Relaxed structures from a DFT study of the etch step *OH + *OH → *O + H2O(g) (H2O forming from OH and a neighbouring OH; once the site has reacted with 2 HF) on bare tetragonal SrTiO3(001), TiO2-ended

They can include metastable forms and reference structures, such as a clean host or a free molecule. Learned potentials proposed many of the starting structures, and made any amorphous part.

A slab (O64Sr16Ti24), relaxed in r2SCAN+rVV10 with the first 40 atoms held:
104
Lattice="11.0046 0 0 0 11.0046 0 0 0 22.5" pbc="T T F"
O 1.368 1.44 6.019
O 4.113 1.425 6.011
O 6.871 1.44 6.019
O 9.615 1.425 6.011
O 1.376 4.192 6.007
O 4.133 4.176 6
O 6.878 4.192 6.007
O 9.636 4.176 6
O 1.368 6.943 6.019
O 4.113 6.928 6.011
O 6.871 6.943 6.019
O 9.615 6.928 6.011
O 1.376 9.694 6.007
O 4.133 9.679 6
O 6.878 9.694 6.007
O 9.636 9.679 6
Ti 2.747 2.672 6.094
Ti 8.249 2.672 6.094
Ti 5.495 5.42 6.092
Ti 10.997 5.42 6.092
Ti 2.747 8.175 6.094
Ti 8.249 8.175 6.094
Ti 5.495 10.922 6.092
Ti 10.997 10.922 6.092
Sr -0.001 2.709 7.84
Sr 5.502 2.709 7.84
Sr 2.739 5.46 7.839
Sr 8.241 5.46 7.839
Sr -0.001 8.211 7.84
Sr 5.502 8.211 7.84
Sr 2.739 10.963 7.839
Sr 8.241 10.963 7.839
O 5.492 0.015 7.94
O 10.994 0.015 7.94
O 2.755 2.787 7.94
O 8.258 2.787 7.94
O 5.492 5.518 7.94
O 10.994 5.518 7.94
O 2.755 8.29 7.94
O 8.258 8.29 7.94
O 1.496 1.29 9.881
O 6.999 1.289 9.881
O 4.247 1.529 9.891
O 9.751 1.532 9.891
Ti 2.744 2.671 9.894
Ti 8.248 2.67 9.895
O 1.254 4.041 9.897
O 6.757 4.041 9.897
O 4.005 4.281 9.908
O 9.506 4.283 9.909
Ti 5.477 5.423 9.895
Ti 10.979 5.425 9.895
O 1.496 6.792 9.882
O 6.999 6.791 9.882
O 4.247 7.032 9.891
O 9.751 7.034 9.891
Ti 2.746 8.172 9.895
Ti 8.247 8.173 9.895
O 1.255 9.544 9.898
O 6.758 9.543 9.898
O 4.006 9.783 9.909
O 9.507 9.785 9.909
Ti 5.477 10.927 9.895
Ti 10.98 10.926 9.895
O 0.014 0.023 11.85
O 5.518 0.022 11.85
O 2.757 2.753 11.85
O 8.26 2.752 11.85
O 0.015 5.524 11.851
O 5.517 5.525 11.85
Sr 10.98 8.234 11.95
O 2.758 8.255 11.85
O 8.26 8.255 11.85
Sr 5.477 2.731 11.951
Sr 10.979 2.732 11.951
Sr 2.718 5.481 11.952
Sr 8.221 5.481 11.951
Sr 5.476 8.235 11.951
Sr 2.718 10.982 11.952
Sr 8.221 10.982 11.952
Ti 2.672 2.742 13.697
Ti 8.175 2.741 13.698
Ti 5.424 5.495 13.697
Ti 10.925 5.496 13.697
Ti 2.672 8.244 13.698
Ti 8.174 8.244 13.698
Ti 5.424 10.998 13.697
Ti 10.926 10.998 13.697
O 1.42 1.386 13.786
O 4.17 1.365 13.785
O 6.923 1.386 13.787
O 9.672 1.366 13.786
O 1.435 4.132 13.779
O 4.187 4.122 13.77
O 6.937 4.132 13.78
O 9.69 4.122 13.771
O 1.421 6.889 13.787
O 4.17 6.868 13.786
O 6.924 6.889 13.786
O 9.672 6.868 13.786
O 1.435 9.635 13.779
O 4.188 9.624 13.771
O 6.937 9.634 13.779
O 9.69 9.625 13.771

A slab (FHO64Sr16Ti24), relaxed in r2SCAN+rVV10 with the first 40 atoms held:
106
Lattice="11.0046 0 0 0 11.0046 0 0 0 22.5" pbc="T T F"
O 1.368 1.44 6.019
O 4.113 1.425 6.011
O 6.871 1.44 6.019
O 9.615 1.425 6.011
O 1.376 4.192 6.007
O 4.133 4.176 6
O 6.878 4.192 6.007
O 9.636 4.176 6
O 1.368 6.943 6.019
O 4.113 6.928 6.011
O 6.871 6.943 6.019
O 9.615 6.928 6.011
O 1.376 9.694 6.007
O 4.133 9.679 6
O 6.878 9.694 6.007
O 9.636 9.679 6
Ti 2.747 2.672 6.094
Ti 8.249 2.672 6.094
Ti 5.495 5.42 6.092
Ti 10.997 5.42 6.092
Ti 2.747 8.175 6.094
Ti 8.249 8.175 6.094
Ti 5.495 10.922 6.092
Ti 10.997 10.922 6.092
Sr -0.001 2.709 7.84
Sr 5.502 2.709 7.84
Sr 2.739 5.46 7.839
Sr 8.241 5.46 7.839
Sr -0.001 8.211 7.84
Sr 5.502 8.211 7.84
Sr 2.739 10.963 7.839
Sr 8.241 10.963 7.839
O 5.492 0.015 7.94
O 10.994 0.015 7.94
O 2.755 2.787 7.94
O 8.258 2.787 7.94
O 5.492 5.518 7.94
O 10.994 5.518 7.94
O 2.755 8.29 7.94
O 8.258 8.29 7.94
O 6.992 6.802 9.849
O 1.479 1.274 9.856
O 6.997 1.295 9.872
O 4.255 1.495 9.895
O 9.742 1.509 9.902
Ti 8.249 2.677 9.892
O 1.265 4.052 9.904
O 6.776 4.055 9.907
O 9.522 4.261 9.908
Ti 5.48 5.436 9.887
Ti 10.968 5.443 9.888
O 1.485 6.797 9.881
O 4.235 7.017 9.885
O 9.74 7.014 9.889
Ti 2.736 8.179 9.888
Ti 8.219 8.2 9.88
O 1.271 9.545 9.894
O 6.789 9.551 9.895
O 4.027 9.759 9.925
O 9.536 9.764 9.949
Ti 10.996 10.948 9.888
Ti 5.451 10.973 9.886
Ti 2.714 2.695 9.994
O 4.033 4.264 9.953
O 5.542 0.012 11.846
O 2.704 2.68 11.845
O 8.26 2.739 11.847
O 0 5.533 11.846
O 5.566 5.595 11.844
O 0.072 0.043 11.874
Sr 2.724 0.022 11.92
Sr 5.441 2.742 11.94
Sr 2.711 5.465 11.944
Sr 8.234 5.482 11.905
O 8.227 8.213 11.854
Sr 10.977 8.223 11.901
O 2.741 8.252 11.851
Sr 5.455 8.284 11.899
Sr 8.195 10.997 11.907
Sr 0.019 2.749 11.964
Ti 5.411 0.015 13.693
O 4.169 1.358 13.748
Ti 8.161 2.759 13.687
O 1.407 4.081 13.73
O 4.175 4.153 13.673
Ti 10.91 5.509 13.694
Ti 5.493 5.596 13.674
Ti 2.661 8.245 13.692
Ti 8.167 8.259 13.686
O 9.653 9.594 13.743
Ti 10.867 10.956 13.698
O 6.94 1.365 13.791
O 9.713 1.361 13.772
O 6.912 4.112 13.753
O 9.674 4.119 13.76
O 1.43 6.854 13.781
O 4.18 6.874 13.785
O 6.924 6.854 13.839
O 9.671 6.863 13.785
O 1.415 9.604 13.819
O 4.168 9.634 13.762
O 6.926 9.602 13.776
Ti 2.818 2.951 14.041
O 1.484 1.219 14.078
H 2.102 0.632 14.538
F 2.91 2.874 15.82

A slab (F2H2O64Sr16Ti24), relaxed in r2SCAN+rVV10 with the first 40 atoms held:
108
Lattice="11.0046 0 0 0 11.0046 0 0 0 22.5" pbc="T T F"
O 1.368 1.44 6.019
O 4.113 1.425 6.011
O 6.871 1.44 6.019
O 9.615 1.425 6.011
O 1.376 4.192 6.007
O 4.133 4.176 6
O 6.878 4.192 6.007
O 9.636 4.176 6
O 1.368 6.943 6.019
O 4.113 6.928 6.011
O 6.871 6.943 6.019
O 9.615 6.928 6.011
O 1.376 9.694 6.007
O 4.133 9.679 6
O 6.878 9.694 6.007
O 9.636 9.679 6
Ti 2.747 2.672 6.094
Ti 8.249 2.672 6.094
Ti 5.495 5.42 6.092
Ti 10.997 5.42 6.092
Ti 2.747 8.175 6.094
Ti 8.249 8.175 6.094
Ti 5.495 10.922 6.092
Ti 10.997 10.922 6.092
Sr -0.001 2.709 7.84
Sr 5.502 2.709 7.84
Sr 2.739 5.46 7.839
Sr 8.241 5.46 7.839
Sr -0.001 8.211 7.84
Sr 5.502 8.211 7.84
Sr 2.739 10.963 7.839
Sr 8.241 10.963 7.839
O 5.492 0.015 7.94
O 10.994 0.015 7.94
O 2.755 2.787 7.94
O 8.258 2.787 7.94
O 5.492 5.518 7.94
O 10.994 5.518 7.94
O 2.755 8.29 7.94
O 8.258 8.29 7.94
O 6.981 6.808 9.835
O 1.481 1.28 9.868
O 6.987 1.304 9.876
O 4.248 1.5 9.895
Ti 8.257 2.675 9.884
O 1.266 4.053 9.895
O 6.77 4.062 9.872
O 4.036 4.267 9.947
O 9.516 4.264 9.892
Ti 5.497 5.438 9.869
Ti 10.982 5.425 9.884
O 1.483 6.797 9.893
O 4.223 7.018 9.923
O 9.73 7.013 9.9
Ti 2.73 8.194 9.883
Ti 8.242 8.203 9.871
O 1.268 9.527 9.87
O 6.774 9.554 9.88
O 4.017 9.764 9.923
Ti 5.457 10.953 9.883
O 9.729 1.511 9.957
Ti 2.727 2.677 9.973
O 9.518 9.754 9.956
Ti 0.008 10.94 9.991
O 2.715 2.715 11.843
O 8.18 2.815 11.84
O 10.993 5.527 11.836
O 5.609 5.575 11.845
O 8.18 8.203 11.847
O 5.547 11 11.842
Sr 5.451 2.724 11.884
Sr 2.719 5.452 11.879
Sr 8.266 5.492 11.859
Sr 10.978 8.234 11.893
O 2.712 8.312 11.869
Sr 5.483 8.279 11.875
O 0.114 10.979 11.89
Sr 8.208 10.981 11.883
Sr 2.698 0.031 11.98
Sr 0.046 2.701 12.004
Ti 5.406 0.016 13.686
O 9.556 1.341 13.651
O 4.151 1.361 13.695
Ti 8.153 2.741 13.665
O 1.447 4.194 13.711
O 4.202 4.158 13.664
Ti 5.59 5.526 13.658
Ti 10.905 5.489 13.679
O 4.139 6.86 13.749
Ti 2.787 8.101 13.687
Ti 8.161 8.257 13.68
O 9.669 9.549 13.684
O 6.879 1.428 13.788
O 9.69 4.092 13.763
O 6.913 4.18 13.805
O 9.629 6.84 13.757
O 1.377 6.953 13.756
O 4.189 9.63 13.789
O 6.956 9.642 13.778
O 1.334 1.418 13.911
Ti 2.844 2.965 13.948
O 6.867 6.9 13.857
Ti 10.732 10.982 13.951
O 1.54 9.71 14.063
H 2.064 10.307 14.616
H 1.224 1.551 14.867
F 10.904 0.121 15.742
F 2.774 2.766 15.731

A slab (F2H2O64Sr16Ti24), relaxed in r2SCAN+rVV10 with the first 40 atoms held:
108
Lattice="11.0046 0 0 0 11.0046 0 0 0 22.5" pbc="T T F"
O 1.368 1.44 6.019
O 4.113 1.425 6.011
O 6.871 1.44 6.019
O 9.615 1.425 6.011
O 1.376 4.192 6.007
O 4.133 4.176 6
O 6.878 4.192 6.007
O 9.636 4.176 6
O 1.368 6.943 6.019
O 4.113 6.928 6.011
O 6.871 6.943 6.019
O 9.615 6.928 6.011
O 1.376 9.694 6.007
O 4.133 9.679 6
O 6.878 9.694 6.007
O 9.636 9.679 6
Ti 2.747 2.672 6.094
Ti 8.249 2.672 6.094
Ti 5.495 5.42 6.092
Ti 10.997 5.42 6.092
Ti 2.747 8.175 6.094
Ti 8.249 8.175 6.094
Ti 5.495 10.922 6.092
Ti 10.997 10.922 6.092
Sr -0.001 2.709 7.84
Sr 5.502 2.709 7.84
Sr 2.739 5.46 7.839
Sr 8.241 5.46 7.839
Sr -0.001 8.211 7.84
Sr 5.502 8.211 7.84
Sr 2.739 10.963 7.839
Sr 8.241 10.963 7.839
O 5.492 0.015 7.94
O 10.994 0.015 7.94
O 2.755 2.787 7.94
O 8.258 2.787 7.94
O 5.492 5.518 7.94
O 10.994 5.518 7.94
O 2.755 8.29 7.94
O 8.258 8.29 7.94
O 6.968 6.821 9.844
O 1.462 1.29 9.856
O 6.964 1.3 9.885
O 4.23 1.473 9.892
O 9.739 1.47 9.874
O 1.29 4.075 9.913
O 9.551 4.24 9.913
Ti 5.475 5.442 9.879
Ti 10.967 5.448 9.878
O 1.461 6.826 9.872
O 4.211 6.996 9.861
O 9.717 6.99 9.874
Ti 2.741 8.194 9.875
Ti 8.217 8.199 9.877
O 1.296 9.572 9.94
O 6.811 9.568 9.902
O 4.046 9.733 9.917
Ti 5.467 10.987 9.88
Ti 10.98 10.969 9.877
Ti 2.713 2.692 9.993
Ti 8.25 2.684 9.993
O 6.793 4.079 9.955
O 4.052 4.242 9.952
O 9.564 9.734 9.965
O 2.7 2.674 11.847
O 8.328 2.684 11.849
O 0.011 5.57 11.838
O 5.515 5.659 11.839
Sr 10.977 8.19 11.85
O 5.511 11 11.842
Sr 2.747 0.024 11.89
Sr 8.186 0.01 11.903
O 0.035 0.109 11.906
Sr 5.467 2.728 11.936
Sr 10.977 2.763 11.928
Sr 2.691 5.443 11.894
Sr 8.227 5.446 11.897
O 2.769 8.219 11.857
O 8.227 8.199 11.851
Sr 5.463 8.298 11.862
O 4.138 4.194 13.649
Ti 5.402 0.011 13.692
O 6.96 1.353 13.729
O 1.366 4.062 13.724
O 6.827 4.132 13.665
O 9.643 4.173 13.697
Ti 10.887 5.509 13.686
Ti 5.486 5.597 13.654
Ti 2.724 8.163 13.681
Ti 8.156 8.249 13.676
O 9.613 9.67 13.722
Ti -0.001 10.812 13.696
O 4.201 1.388 13.752
O 6.924 6.844 13.834
O 1.45 6.855 13.788
O 4.179 6.92 13.831
O 9.689 6.915 13.789
O 1.375 9.589 13.787
O 6.904 9.59 13.758
O 4.129 9.665 13.769
O 9.902 1.478 14.047
Ti 8.052 2.814 13.986
Ti 2.81 2.96 14.021
O 1.543 1.193 14.112
H 2.196 0.661 14.588
H 10.376 2.042 14.677
F 2.906 2.902 15.799
F 8.241 2.87 15.76

A slab (F2H2O64Sr16Ti24), relaxed in r2SCAN+rVV10 with the first 40 atoms held:
108
Lattice="11.0046 0 0 0 11.0046 0 0 0 22.5" pbc="T T F"
O 1.368 1.44 6.019
O 4.113 1.425 6.011
O 6.871 1.44 6.019
O 9.615 1.425 6.011
O 1.376 4.192 6.007
O 4.133 4.176 6
O 6.878 4.192 6.007
O 9.636 4.176 6
O 1.368 6.943 6.019
O 4.113 6.928 6.011
O 6.871 6.943 6.019
O 9.615 6.928 6.011
O 1.376 9.694 6.007
O 4.133 9.679 6
O 6.878 9.694 6.007
O 9.636 9.679 6
Ti 2.747 2.672 6.094
Ti 8.249 2.672 6.094
Ti 5.495 5.42 6.092
Ti 10.997 5.42 6.092
Ti 2.747 8.175 6.094
Ti 8.249 8.175 6.094
Ti 5.495 10.922 6.092
Ti 10.997 10.922 6.092
Sr -0.001 2.709 7.84
Sr 5.502 2.709 7.84
Sr 2.739 5.46 7.839
Sr 8.241 5.46 7.839
Sr -0.001 8.211 7.84
Sr 5.502 8.211 7.84
Sr 2.739 10.963 7.839
Sr 8.241 10.963 7.839
O 5.492 0.015 7.94
O 10.994 0.015 7.94
O 2.755 2.787 7.94
O 8.258 2.787 7.94
O 5.492 5.518 7.94
O 10.994 5.518 7.94
O 2.755 8.29 7.94
O 8.258 8.29 7.94
O 6.969 6.817 9.829
O 1.466 1.297 9.863
O 6.975 1.32 9.884
O 4.237 1.479 9.88
O 9.719 1.498 9.87
Ti 8.254 2.676 9.884
O 1.285 4.07 9.915
O 6.801 4.075 9.946
O 4.058 4.243 9.95
O 9.536 4.244 9.901
Ti 10.969 5.437 9.882
Ti 5.48 5.455 9.872
O 1.46 6.814 9.873
O 4.218 6.991 9.852
O 9.715 6.989 9.881
Ti 2.727 8.192 9.879
Ti 8.231 8.207 9.87
O 6.806 9.571 9.891
O 4.047 9.734 9.93
Ti 5.453 10.967 9.886
Ti 2.718 2.681 9.974
O 1.3 9.558 9.96
O 9.545 9.728 9.962
Ti 10.991 10.967 9.995
O 5.551 0.009 11.836
O 2.726 2.692 11.843
O 10.983 5.545 11.843
O 5.548 5.645 11.843
O 2.801 8.158 11.845
O 8.189 8.174 11.847
O 10.987 0.12 11.888
Sr 5.437 2.73 11.886
O 8.324 2.711 11.867
Sr 2.7 5.454 11.877
Sr 8.24 5.49 11.862
Sr 10.971 8.218 11.877
Sr 5.465 8.293 11.852
Sr 8.23 10.977 11.901
Sr 2.691 0.03 11.982
Sr 0.031 2.71 11.977
Ti 5.401 0.007 13.68
O 4.226 1.388 13.717
Ti 8.111 2.785 13.683
O 1.407 4.122 13.696
O 6.873 4.128 13.717
O 4.172 4.182 13.651
Ti 10.902 5.516 13.689
Ti 5.505 5.592 13.658
Ti 2.734 8.15 13.668
Ti 8.146 8.242 13.679
O 1.369 9.556 13.655
O 9.595 9.62 13.672
O 4.131 9.653 13.735
O 6.981 1.357 13.767
O 9.662 4.147 13.803
O 1.44 6.857 13.794
O 4.184 6.9 13.833
O 9.68 6.897 13.782
O 6.901 9.584 13.763
O 1.47 1.301 13.925
O 6.924 6.834 13.865
O 9.739 1.505 14.049
Ti 2.823 2.967 13.953
Ti 10.985 10.724 13.957
H 10.324 2.033 14.611
H 1.713 1.092 14.841
F 2.816 2.765 15.737
F 0.122 10.864 15.748

A slab (F2O63Sr16Ti24), relaxed in r2SCAN+rVV10 with the first 40 atoms held:
105
Lattice="11.0046 0 0 0 11.0046 0 0 0 22.5" pbc="T T F"
O 1.368 1.44 6.019
O 4.113 1.425 6.011
O 6.871 1.44 6.019
O 9.615 1.425 6.011
O 1.376 4.192 6.007
O 4.133 4.176 6
O 6.878 4.192 6.007
O 9.636 4.176 6
O 1.368 6.943 6.019
O 4.113 6.928 6.011
O 6.871 6.943 6.019
O 9.615 6.928 6.011
O 1.376 9.694 6.007
O 4.133 9.679 6
O 6.878 9.694 6.007
O 9.636 9.679 6
Ti 2.747 2.672 6.094
Ti 8.249 2.672 6.094
Ti 5.495 5.42 6.092
Ti 10.997 5.42 6.092
Ti 2.747 8.175 6.094
Ti 8.249 8.175 6.094
Ti 5.495 10.922 6.092
Ti 10.997 10.922 6.092
Sr -0.001 2.709 7.84
Sr 5.502 2.709 7.84
Sr 2.739 5.46 7.839
Sr 8.241 5.46 7.839
Sr -0.001 8.211 7.84
Sr 5.502 8.211 7.84
Sr 2.739 10.963 7.839
Sr 8.241 10.963 7.839
O 5.492 0.015 7.94
O 10.994 0.015 7.94
O 2.755 2.787 7.94
O 8.258 2.787 7.94
O 5.492 5.518 7.94
O 10.994 5.518 7.94
O 2.755 8.29 7.94
O 8.258 8.29 7.94
O 1.496 1.259 9.891
O 7.015 1.275 9.87
O 4.269 1.491 9.891
O 9.762 1.49 9.894
Ti 8.195 2.72 9.894
O 1.275 4.042 9.9
O 6.798 4.029 9.923
O 9.537 4.244 9.912
O 4.051 4.258 9.929
Ti 5.433 5.495 9.885
Ti 10.955 5.453 9.889
O 1.504 6.784 9.887
O 7.009 6.778 9.85
O 4.256 7.003 9.9
O 9.752 6.999 9.886
Ti 2.679 8.233 9.89
Ti 8.205 8.21 9.878
O 1.285 9.525 9.886
O 6.796 9.532 9.897
O 4.04 9.748 9.925
O 9.543 9.743 9.935
Ti 5.436 10.989 9.888
Ti 10.944 11.001 9.891
Ti 2.702 2.712 9.991
O 5.551 0.007 11.844
O 2.755 2.734 11.836
O 0.006 5.537 11.847
O 8.286 2.705 11.854
Sr 5.444 2.76 11.933
Sr 2.708 5.483 11.939
Sr 8.232 5.475 11.906
O 5.559 5.568 11.853
O 8.23 8.198 11.854
Sr 10.963 8.219 11.886
O 2.736 8.269 11.857
Sr 5.443 8.296 11.896
O 0.025 11.002 11.869
Sr 8.188 10.997 11.903
Sr 2.715 0.039 11.957
Sr 0.02 2.741 11.984
Ti 5.405 0.024 13.69
F 1.402 1.371 13.731
O 4.154 1.362 13.71
Ti 8.167 2.742 13.694
O 1.429 4.124 13.722
O 4.185 4.148 13.737
O 6.925 4.104 13.745
Ti 10.915 5.5 13.694
Ti 5.492 5.602 13.68
Ti 8.16 8.246 13.684
Ti 2.656 8.266 13.696
O 9.655 9.58 13.743
Ti 10.86 10.914 13.698
O 9.707 1.335 13.825
O 6.928 1.362 13.796
O 9.686 4.112 13.76
O 6.917 6.847 13.847
O 1.42 6.902 13.788
O 4.172 6.874 13.772
O 9.666 6.857 13.787
O 4.182 9.632 13.756
O 6.933 9.596 13.77
O 1.423 9.672 13.825
Ti 2.836 2.946 14.007
F 2.772 2.735 15.772

A slab (F2O63Sr16Ti24), relaxed in r2SCAN+rVV10 with the first 40 atoms held:
105
Lattice="11.0046 0 0 0 11.0046 0 0 0 22.5" pbc="T T F"
O 1.368 1.44 6.019
O 4.113 1.425 6.011
O 6.871 1.44 6.019
O 9.615 1.425 6.011
O 1.376 4.192 6.007
O 4.133 4.176 6
O 6.878 4.192 6.007
O 9.636 4.176 6
O 1.368 6.943 6.019
O 4.113 6.928 6.011
O 6.871 6.943 6.019
O 9.615 6.928 6.011
O 1.376 9.694 6.007
O 4.133 9.679 6
O 6.878 9.694 6.007
O 9.636 9.679 6
Ti 2.747 2.672 6.094
Ti 8.249 2.672 6.094
Ti 5.495 5.42 6.092
Ti 10.997 5.42 6.092
Ti 2.747 8.175 6.094
Ti 8.249 8.175 6.094
Ti 5.495 10.922 6.092
Ti 10.997 10.922 6.092
Sr -0.001 2.709 7.84
Sr 5.502 2.709 7.84
Sr 2.739 5.46 7.839
Sr 8.241 5.46 7.839
Sr -0.001 8.211 7.84
Sr 5.502 8.211 7.84
Sr 2.739 10.963 7.839
Sr 8.241 10.963 7.839
O 5.492 0.015 7.94
O 10.994 0.015 7.94
O 2.755 2.787 7.94
O 8.258 2.787 7.94
O 5.492 5.518 7.94
O 10.994 5.518 7.94
O 2.755 8.29 7.94
O 8.258 8.29 7.94
O 1.507 1.294 9.895
O 6.992 1.294 9.89
O 4.252 1.537 9.88
O 9.742 1.532 9.892
Ti 2.756 2.669 9.888
Ti 8.26 2.669 9.889
O 1.26 4.04 9.897
O 6.757 4.051 9.897
O 4.011 4.284 9.923
O 9.509 4.278 9.901
Ti 5.486 5.442 9.878
Ti 10.992 5.416 9.89
O 1.489 6.785 9.881
O 6.99 6.796 9.859
O 4.239 7.029 9.887
O 9.738 7.021 9.911
Ti 2.728 8.191 9.887
Ti 8.262 8.182 9.882
O 1.264 9.526 9.899
O 6.746 9.548 9.907
O 4.001 9.785 9.924
O 9.49 9.762 9.923
Ti 5.478 10.93 9.89
Ti 10.984 10.933 9.991
O 0.005 0.021 11.838
O 8.233 2.776 11.843
O 5.488 0.049 11.857
Sr 5.536 2.726 11.902
O 2.765 2.76 11.864
O 0.018 5.501 11.855
Sr 2.732 5.508 11.903
Sr 8.256 5.46 11.903
O 5.529 5.562 11.854
O 2.751 8.232 11.85
O 8.2 8.222 11.857
Sr 5.463 8.252 11.91
Sr 8.258 10.973 11.942
Sr 0.006 2.681 11.969
Sr 10.995 8.244 11.953
Sr 2.68 10.97 11.971
Ti 5.41 -0.001 13.691
F 1.379 1.382 13.725
O 9.612 1.379 13.707
Ti 8.271 2.644 13.688
Ti 2.845 2.896 13.693
Ti 5.588 5.5 13.681
Ti 10.916 5.489 13.693
Ti 2.738 8.158 13.697
Ti 8.16 8.248 13.683
O 1.368 9.65 13.73
O 9.619 9.578 13.747
O 4.096 1.379 13.817
O 6.873 1.416 13.781
O 1.407 4.083 13.803
O 4.146 4.146 13.754
O 9.651 4.123 13.769
O 6.866 4.18 13.766
O 1.38 6.888 13.786
O 4.111 6.895 13.782
O 6.861 6.902 13.838
O 9.627 6.851 13.759
O 4.145 9.649 13.758
O 6.9 9.639 13.764
Ti 10.923 10.808 14.006
F 10.994 0.029 15.77

A slab (F2O63Sr16Ti24), relaxed in r2SCAN+rVV10 with the first 40 atoms held:
105
Lattice="11.0046 0 0 0 11.0046 0 0 0 22.5" pbc="T T F"
O 1.368 1.44 6.019
O 4.113 1.425 6.011
O 6.871 1.44 6.019
O 9.615 1.425 6.011
O 1.376 4.192 6.007
O 4.133 4.176 6
O 6.878 4.192 6.007
O 9.636 4.176 6
O 1.368 6.943 6.019
O 4.113 6.928 6.011
O 6.871 6.943 6.019
O 9.615 6.928 6.011
O 1.376 9.694 6.007
O 4.133 9.679 6
O 6.878 9.694 6.007
O 9.636 9.679 6
Ti 2.747 2.672 6.094
Ti 8.249 2.672 6.094
Ti 5.495 5.42 6.092
Ti 10.997 5.42 6.092
Ti 2.747 8.174 6.094
Ti 8.249 8.174 6.094
Ti 5.495 10.922 6.092
Ti 10.997 10.922 6.092
Sr -0.001 2.709 7.84
Sr 5.502 2.709 7.84
Sr 2.739 5.46 7.839
Sr 8.241 5.46 7.839
Sr -0.001 8.211 7.84
Sr 5.502 8.211 7.84
Sr 2.739 10.963 7.839
Sr 8.241 10.963 7.839
O 5.492 0.016 7.94
O 10.994 0.016 7.94
O 2.755 2.787 7.94
O 8.258 2.787 7.94
O 5.492 5.518 7.94
O 10.994 5.518 7.94
O 2.755 8.29 7.94
O 8.258 8.29 7.94
O 1.483 1.271 9.895
O 7.002 1.293 9.878
O 4.262 1.509 9.891
O 9.749 1.519 9.892
Ti 8.261 2.67 9.894
O 1.253 4.047 9.899
O 6.767 4.049 9.919
O 4.023 4.282 9.923
O 9.508 4.272 9.906
Ti 5.484 5.43 9.884
Ti 10.977 5.426 9.889
O 1.487 6.797 9.89
O 6.99 6.798 9.856
O 4.235 7.031 9.9
O 9.738 7.023 9.887
Ti 2.74 8.182 9.889
Ti 8.232 8.191 9.877
O 1.254 9.539 9.885
O 6.771 9.547 9.893
O 4.011 9.774 9.923
O 9.515 9.771 9.93
Ti 10.996 10.939 9.89
Ti 5.457 10.96 9.886
Ti 2.734 2.687 9.99
O 5.544 0.005 11.846
O 2.755 2.739 11.836
O 11.002 5.535 11.845
O 0.014 0.002 11.87
Sr 5.457 2.742 11.936
O 8.282 2.722 11.855
Sr 2.717 5.472 11.94
Sr 8.238 5.468 11.911
O 5.545 5.571 11.852
O 8.226 8.215 11.854
Sr 10.977 8.208 11.891
O 2.73 8.28 11.856
Sr 5.456 8.283 11.898
Sr 8.194 10.988 11.906
Sr 2.723 0.031 11.96
Sr 0.033 2.728 11.987
Ti 5.407 0.017 13.692
F 1.403 1.37 13.729
O 4.153 1.359 13.714
Ti 8.171 2.741 13.695
O 1.43 4.124 13.722
O 4.188 4.143 13.741
O 6.927 4.111 13.749
Ti 10.917 5.494 13.693
Ti 5.493 5.597 13.68
Ti 8.163 8.245 13.684
Ti 2.659 8.263 13.695
O 9.657 9.579 13.749
Ti 10.861 10.911 13.699
O 9.705 1.336 13.826
O 6.928 1.366 13.791
O 9.689 4.111 13.765
O 1.418 6.902 13.782
O 4.168 6.872 13.775
O 6.913 6.851 13.837
O 9.662 6.855 13.782
O 4.182 9.628 13.76
O 6.934 9.6 13.777
O 1.422 9.672 13.825
Ti 2.84 2.941 14.008
F 2.771 2.733 15.774
